Relaxed structures from a DFT study of these cases:
- tetrakis(dimethylamido)hafnium adsorbed on a full inhibitor layer of acetylacetone (enol) (bound by Hacac → C5H7O2* + ½ H2; 3.4 per nm²) on bare TiN(100)
- the reaction [C5H7O2]* + Hf(NMe2)4 → NMe2* + [C5H7O2]Hf(NMe2)3* (Hf(NMe2)4 = tetrakis(dimethylamido)hafnium) at a full inhibitor layer of acetylacetone (enol) (bound by Hacac → C5H7O2* + ½ H2; 3.4 per nm²) on bare TiN(100)
- tetrakis(dimethylamido)hafnium adsorbed on a full inhibitor layer of acetylacetone (enol) (bound by Hacac → C5H7O2* + ½ H2; 3.4 per nm²), less one molecule per cell, on bare TiN(100)
- the reaction [C5H7O2]* + Hf(NMe2)4 → NMe2* + [C5H7O2]Hf(NMe2)3* (Hf(NMe2)4 = tetrakis(dimethylamido)hafnium) at a full inhibitor layer of acetylacetone (enol) (bound by Hacac → C5H7O2* + ½ H2; 3.4 per nm²), less one molecule per cell, on bare TiN(100)

They can include metastable forms and reference structures, such as a clean host or a free molecule. Learned potentials proposed many of the starting structures, and made any amorphous part.

A slab (C33H59HfN84O10Ti80), relaxed in r2SCAN+rVV10 with the first 80 atoms held:
267
Lattice="13.3585 0 0 0 13.3585 0 0 0 30" pbc="T T F"
N 0 0 6
N 6.679 0 6
Ti 4.676 0.668 6
Ti 11.355 0.668 6
N 2.672 1.336 6
N 9.351 1.336 6
Ti 0.668 2.004 6
Ti 7.347 2.004 6
N 5.343 2.672 6
N 12.023 2.672 6
Ti 3.34 3.34 6
Ti 10.019 3.34 6
N 1.336 4.008 6
N 8.015 4.008 6
Ti 6.011 4.676 6
Ti 12.691 4.676 6
N 4.008 5.343 6
N 10.687 5.343 6
Ti 2.004 6.011 6
Ti 8.683 6.011 6
N 0 6.679 6
N 6.679 6.679 6
Ti 4.676 7.347 6
Ti 11.355 7.347 6
N 2.672 8.015 6
N 9.351 8.015 6
Ti 0.668 8.683 6
Ti 7.347 8.683 6
N 5.343 9.351 6
N 12.023 9.351 6
Ti 3.34 10.019 6
Ti 10.019 10.019 6
N 1.336 10.687 6
N 8.015 10.687 6
Ti 6.011 11.355 6
Ti 12.691 11.355 6
N 4.008 12.023 6
N 10.687 12.023 6
Ti 2.004 12.691 6
Ti 8.683 12.691 6
Ti 0 0 8.112
Ti 6.679 0 8.112
N 4.676 0.668 8.112
N 11.355 0.668 8.112
Ti 2.672 1.336 8.112
Ti 9.351 1.336 8.112
N 0.668 2.004 8.112
N 7.347 2.004 8.112
Ti 5.343 2.672 8.112
Ti 12.023 2.672 8.112
N 3.34 3.34 8.112
N 10.019 3.34 8.112
Ti 1.336 4.008 8.112
Ti 8.015 4.008 8.112
N 6.011 4.676 8.112
N 12.691 4.676 8.112
Ti 4.008 5.343 8.112
Ti 10.687 5.343 8.112
N 2.004 6.011 8.112
N 8.683 6.011 8.112
Ti 0 6.679 8.112
Ti 6.679 6.679 8.112
N 4.676 7.347 8.112
N 11.355 7.347 8.112
Ti 2.672 8.015 8.112
Ti 9.351 8.015 8.112
N 0.668 8.683 8.112
N 7.347 8.683 8.112
Ti 5.343 9.351 8.112
Ti 12.023 9.351 8.112
N 3.34 10.019 8.112
N 10.019 10.019 8.112
Ti 1.336 10.687 8.112
Ti 8.015 10.687 8.112
N 6.011 11.355 8.112
N 12.691 11.355 8.112
Ti 4.008 12.023 8.112
Ti 10.687 12.023 8.112
N 2.004 12.691 8.112
N 8.683 12.691 8.112
N 0.002 0.002 10.244
N 6.679 0.005 10.243
Ti 4.644 0.66 10.216
Ti 11.321 0.651 10.221
Ti 0.698 2.008 10.232
Ti 7.378 2.012 10.234
N 5.346 2.674 10.237
N 12.024 2.669 10.239
Ti 3.31 3.338 10.226
Ti 9.99 3.334 10.233
Ti 6.047 4.69 10.224
Ti 12.724 4.682 10.223
N 4.007 5.343 10.242
N 10.689 5.339 10.243
Ti 1.977 6.022 10.233
Ti 8.658 5.997 10.22
Ti 11.376 7.342 10.228
Ti 4.665 7.354 10.23
N 9.357 8.013 10.237
Ti 0.691 8.67 10.229
Ti 7.343 8.659 10.212
N 5.336 9.353 10.237
N 12.027 9.35 10.239
Ti 3.315 10.029 10.23
Ti 10.018 10.046 10.211
N 8.006 10.687 10.233
Ti 5.99 11.36 10.23
Ti 12.696 11.351 10.23
Ti 2.033 12.68 10.231
Ti 8.709 12.697 10.22
N 2.673 1.333 10.261
N 9.352 1.336 10.261
N 1.336 4.01 10.268
N 8.015 4.005 10.269
N 6.67 6.681 10.254
N 13.356 6.683 10.263
N 2.674 8.016 10.269
N 1.331 10.687 10.264
N 4.01 12.018 10.262
N 10.696 12.02 10.255
Ti 5.353 2.674 12.208
Ti 12.026 2.668 12.211
Ti 4.009 5.357 12.217
Ti 10.687 5.351 12.22
Ti 9.347 8.021 12.218
Ti 5.342 9.348 12.221
Ti 12.018 9.353 12.223
Ti 8.01 10.683 12.229
Ti 0.003 13.349 12.225
Ti 6.682 13.354 12.223
N 4.704 0.671 12.304
N 11.382 0.668 12.318
N 3.358 3.349 12.329
N 10.037 3.345 12.346
N 5.988 4.67 12.328
N 12.668 4.666 12.326
N 2.019 6.008 12.315
N 8.704 6.022 12.322
N 4.672 7.35 12.331
N 0.651 8.69 12.305
N 7.35 8.701 12.332
N 3.352 10.019 12.303
N 10.01 10.002 12.324
N 6.028 11.351 12.349
N 12.689 11.357 12.329
N 1.991 12.699 12.315
N 8.662 12.679 12.32
Ti 2.669 1.341 12.392
Ti 9.344 1.333 12.395
N 0.654 1.99 12.362
N 7.332 1.99 12.364
Ti 1.338 4.011 12.421
Ti 8.016 4.016 12.432
Ti 0.002 6.676 12.413
Ti 6.688 6.682 12.398
N 11.33 7.357 12.359
Ti 2.665 8.024 12.442
Ti 1.329 10.686 12.422
Ti 4.01 12.029 12.408
Ti 10.676 12.02 12.394
O 9.607 1.129 14.385
O 2.975 1.223 14.369
O 1.247 4.057 14.413
O 7.911 4.093 14.427
O 13.323 6.649 14.382
O 6.703 6.691 14.353
O 2.64 8.081 14.403
O 1.364 10.678 14.363
O 4.125 11.934 14.44
O 10.698 11.852 14.408
H 8.535 11.11 14.546
H 5.189 3.193 14.776
H 6.969 10.231 14.755
H 11.86 2.997 14.852
H 8.443 8.268 14.96
H 9.959 9.201 15.02
C 3.958 1.462 15.144
H 3.499 3.559 15.142
C 10.568 1.323 15.196
H 10.184 3.435 15.183
C 7.783 10.762 15.277
C 4.327 2.9 15.396
C 10.978 2.744 15.458
C 11.167 12.284 15.508
C 4.57 12.43 15.517
C 0.714 4.019 15.566
C 7.475 4.143 15.619
C 13.066 6.32 15.576
C 6.542 6.469 15.59
C 9.117 8.829 15.627
C 1.67 10.644 15.595
H 0.74 1.889 15.721
C 2.526 8.28 15.652
H 7.354 11.67 15.705
C 11.247 0.284 15.848
C 4.68 0.452 15.785
H 7.435 2.022 15.82
H 5.186 8.09 15.81
H 11.595 7.82 15.935
H 12.411 10.606 15.96
C 13.344 5.067 16.142
H 3.524 6.429 16.068
H 0.538 12.397 16.051
H 2.261 12.634 16.066
C 6.87 5.26 16.215
C 2.145 9.497 16.243
H 5.229 10.503 16.229
N 8.422 9.93 16.274
C 0.922 2.756 16.36
C 7.639 2.895 16.443
H 4.653 3.059 16.425
C 12.468 7.397 16.433
C 5.979 7.606 16.384
H 9.51 8.125 16.363
C 1.477 11.929 16.35
H 11.291 2.897 16.493
C 2.814 7.104 16.548
H 13.196 8.209 16.537
H 6.755 8.365 16.546
C 11.661 11.229 16.455
H 5.306 0.742 16.623
C 4.941 11.477 16.617
H 11.856 0.548 16.706
H 1.964 2.686 16.682
H 1.894 6.537 16.712
H 10.819 10.576 16.699
H 8.672 2.802 16.785
H 8.424 13.285 16.93
H 0.284 2.717 17.242
H 13.01 4.917 17.161
H 6.99 2.897 17.318
H 6.609 5.169 17.263
H 5.593 7.291 17.349
H 2.233 9.55 17.323
H 4.064 11.329 17.254
H 5.728 11.886 17.252
H 12.192 7.038 17.423
H 12.071 11.642 17.375
H 1.494 11.789 17.432
H 3.194 7.418 17.52
C 8.571 0.105 17.997
H 9.433 0.781 18.091
Hf 8.426 10.287 18.303
H 7.69 0.643 18.385
H 8.649 7.406 18.467
H 10.364 7.047 18.599
N 8.784 12.227 18.706
C 9.549 7.625 19.056
N 9.838 9.044 19.064
H 11.933 8.863 19.246
H 6.711 7.838 19.326
H 5.082 8.527 19.325
N 6.656 9.946 19.315
H 4.806 10.953 19.557
H 6.238 11.991 19.612
C 6.109 8.666 19.704
C 11.078 9.349 19.739
H 11.264 10.426 19.73
C 5.854 11.008 19.891
H 9.384 7.226 20.068
C 9.063 12.434 20.115
H 10.02 12.952 20.271
H 9.122 11.475 20.648
H 8.277 13.025 20.608
H 6.06 8.566 20.8
H 11.071 9.015 20.788
H 5.84 10.949 20.992

A slab (C33H59HfN84O10Ti80), relaxed in r2SCAN+rVV10 with the first 80 atoms held:
267
Lattice="13.3585 0 0 0 13.3585 0 0 0 30" pbc="T T F"
N 0 0 6
N 6.679 0 6
Ti 4.676 0.668 6
Ti 11.355 0.668 6
N 2.672 1.336 6
N 9.351 1.336 6
Ti 0.668 2.004 6
Ti 7.347 2.004 6
N 5.343 2.672 6
N 12.023 2.672 6
Ti 3.34 3.34 6
Ti 10.019 3.34 6
N 1.336 4.008 6
N 8.015 4.008 6
Ti 6.011 4.676 6
Ti 12.691 4.676 6
N 4.008 5.343 6
N 10.687 5.343 6
Ti 2.004 6.011 6
Ti 8.683 6.011 6
N 0 6.679 6
N 6.679 6.679 6
Ti 4.676 7.347 6
Ti 11.355 7.347 6
N 2.672 8.015 6
N 9.351 8.015 6
Ti 0.668 8.683 6
Ti 7.347 8.683 6
N 5.343 9.351 6
N 12.023 9.351 6
Ti 3.34 10.019 6
Ti 10.019 10.019 6
N 1.336 10.687 6
N 8.015 10.687 6
Ti 6.011 11.355 6
Ti 12.691 11.355 6
N 4.008 12.023 6
N 10.687 12.023 6
Ti 2.004 12.691 6
Ti 8.683 12.691 6
Ti 0 0 8.112
Ti 6.679 0 8.112
N 4.676 0.668 8.112
N 11.355 0.668 8.112
Ti 2.672 1.336 8.112
Ti 9.351 1.336 8.112
N 0.668 2.004 8.112
N 7.347 2.004 8.112
Ti 5.343 2.672 8.112
Ti 12.023 2.672 8.112
N 3.34 3.34 8.112
N 10.019 3.34 8.112
Ti 1.336 4.008 8.112
Ti 8.015 4.008 8.112
N 6.011 4.676 8.112
N 12.691 4.676 8.112
Ti 4.008 5.343 8.112
Ti 10.687 5.343 8.112
N 2.004 6.011 8.112
N 8.683 6.011 8.112
Ti 0 6.679 8.112
Ti 6.679 6.679 8.112
N 4.676 7.347 8.112
N 11.355 7.347 8.112
Ti 2.672 8.015 8.112
Ti 9.351 8.015 8.112
N 0.668 8.683 8.112
N 7.347 8.683 8.112
Ti 5.343 9.351 8.112
Ti 12.023 9.351 8.112
N 3.34 10.019 8.112
N 10.019 10.019 8.112
Ti 1.336 10.687 8.112
Ti 8.015 10.687 8.112
N 6.011 11.355 8.112
N 12.691 11.355 8.112
Ti 4.008 12.023 8.112
Ti 10.687 12.023 8.112
N 2.004 12.691 8.112
N 8.683 12.691 8.112
N 0.001 0.004 10.239
N 6.677 0 10.236
Ti 11.318 0.646 10.227
Ti 4.641 0.659 10.226
Ti 0.7 2.013 10.225
Ti 7.366 1.997 10.221
N 5.346 2.679 10.246
N 12.029 2.667 10.236
Ti 3.319 3.333 10.243
Ti 10.03 3.362 10.224
N 8.015 4.006 10.237
Ti 6.027 4.731 10.221
Ti 12.703 4.695 10.23
N 4.002 5.342 10.236
N 10.686 5.339 10.246
Ti 1.991 6.017 10.245
Ti 8.67 6.012 10.241
N 6.676 6.679 10.241
Ti 4.68 7.348 10.226
Ti 11.364 7.299 10.229
N 9.358 8.017 10.24
Ti 7.329 8.625 10.213
Ti 0.68 8.67 10.229
N 12.022 9.34 10.241
N 5.339 9.352 10.237
Ti 3.319 10.026 10.237
Ti 10.024 10.045 10.233
N 8.011 10.679 10.244
Ti 6 11.354 10.225
Ti 12.696 11.351 10.221
Ti 2.029 12.686 10.229
Ti 8.711 12.702 10.221
N 2.673 1.335 10.269
N 9.352 1.346 10.261
N 1.337 4.012 10.266
N 0.003 6.681 10.272
N 2.672 8.016 10.27
N 1.333 10.685 10.261
N 4.012 12.017 10.265
N 10.692 12.018 10.263
Ti 6.679 0.003 12.211
Ti 5.335 2.669 12.23
Ti 12.024 2.661 12.21
Ti 8.01 4.022 12.222
Ti 4.037 5.362 12.248
Ti 9.335 7.992 12.223
Ti 5.348 9.341 12.241
Ti 12.018 9.362 12.221
Ti 8.036 10.695 12.22
Ti -0.001 13.347 12.213
N 4.698 0.68 12.337
N 11.376 0.681 12.329
N 0.657 1.989 12.326
N 7.328 2.015 12.339
N 10.027 3.346 12.331
N 6.035 4.676 12.322
N 12.688 4.662 12.293
N 2.023 6.008 12.318
N 8.669 6.016 12.307
N 11.34 7.346 12.33
N 4.657 7.352 12.252
N 0.647 8.688 12.301
N 7.345 8.677 12.328
N 3.35 10.016 12.318
N 6.041 11.341 12.339
N 12.686 11.356 12.315
N 1.993 12.692 12.311
N 8.664 12.672 12.328
Ti 2.675 1.32 12.427
Ti 9.34 1.325 12.408
N 3.361 3.348 12.366
Ti 1.357 3.996 12.405
Ti 0.012 6.669 12.441
Ti 2.641 8.033 12.432
N 10.011 9.995 12.368
Ti 1.337 10.694 12.413
Ti 4.013 12.018 12.406
Ti 10.693 12.035 12.431
Ti 10.694 5.326 12.542
Ti 6.64 6.719 12.819
O 9.264 1.216 14.361
O 1.106 4.114 14.367
O 0.029 6.763 14.442
O 2.587 8.052 14.413
H 4.601 9.07 14.413
O 1.346 10.703 14.357
O 4.142 12.111 14.377
O 10.778 12.109 14.426
O 2.628 1.268 14.484
N 10.473 5.357 14.451
H 4.01 6.15 14.474
H 5.495 3.025 14.706
C 5.872 7.315 14.654
H 10.996 7.374 14.712
H 12.02 2.586 14.794
H 9.967 3.351 14.785
C 5.049 6.123 14.808
O 7.238 7.012 14.761
H 8.445 9.091 14.81
H 6.335 9.384 14.772
H 3.862 3.728 14.867
H 9.273 7.029 14.851
C 5.486 8.729 14.97
H 0.245 1.837 15.106
C 10.277 6.644 15.072
H 6.676 11.824 15.091
C 9.822 4.332 15.225
C 4.849 3.677 15.325
C 0.202 3.981 15.259
H 8.732 4.515 15.295
C 12.926 2.629 15.422
C 4.736 12.663 15.362
C 5.492 5.003 15.478
C 8.995 0.861 15.554
C 3.14 1.215 15.639
C 13.161 6.39 15.635
C 1.637 10.645 15.589
H 6.944 1.362 15.718
C 2.483 8.278 15.661
H 9.933 9.45 15.69
C 10.608 12.31 15.665
C 8.834 9.456 15.764
H 8.535 10.512 15.877
C 5.955 11.973 15.902
H 0.72 12.553 15.882
C 4.266 0.445 16.003
C 13.137 5.049 16.048
H 5.198 8.882 16.017
H 8.011 2.681 16.143
H 12.084 10.809 16.074
C 7.881 1.602 16.232
H 2.455 6.203 16.194
H 10.364 6.578 16.162
H 12.385 8.325 16.151
C 2.135 9.51 16.23
C 9.682 13.209 16.224
H 4.799 3.177 16.292
H 10.193 4.318 16.262
O 6.542 5.019 16.264
H 5.685 10.979 16.265
H 12.567 2.465 16.44
H 2.186 2.994 16.394
C 1.403 11.884 16.404
H 2.357 12.401 16.534
C 2.801 7.153 16.605
C 12.828 7.458 16.641
C 11.446 11.503 16.62
C 2.478 2.003 16.739
H 3.884 7.075 16.75
H 6.433 12.532 16.704
N 8.345 8.64 16.844
H 4.73 0.69 16.951
H 1.569 1.475 17.041
H 12.61 4.828 16.969
Hf 7.447 6.776 16.959
H 0.379 7.798 17.135
H 12.069 12.168 17.221
H 7.78 1.332 17.283
H 2.207 9.569 17.31
H 10.81 10.949 17.312
H 9.507 13.116 17.289
H 12.16 7.078 17.41
H 1.019 11.646 17.396
H 3.118 2.087 17.616
H 2.348 7.314 17.583
C 8.66 9.233 18.13
H 5.93 9.364 18.052
H 7.486 3.994 18.195
N 8.706 5.709 18.188
N 5.866 7.27 18.182
H 8.234 10.245 18.227
H 9.746 9.319 18.298
H 9.216 3.663 18.359
H 10.206 7.158 18.436
H 10.784 5.482 18.492
H 4.353 8.707 18.53
C 8.41 4.364 18.639
H 5.549 5.242 18.65
C 5.444 8.577 18.63
C 9.949 6.152 18.769
C 5.271 6.236 19.007
H 4.171 6.293 18.994
H 8.258 8.628 18.951
H 8.313 4.318 19.735
H 5.685 8.744 19.693
H 9.91 6.161 19.87
H 5.587 6.319 20.059
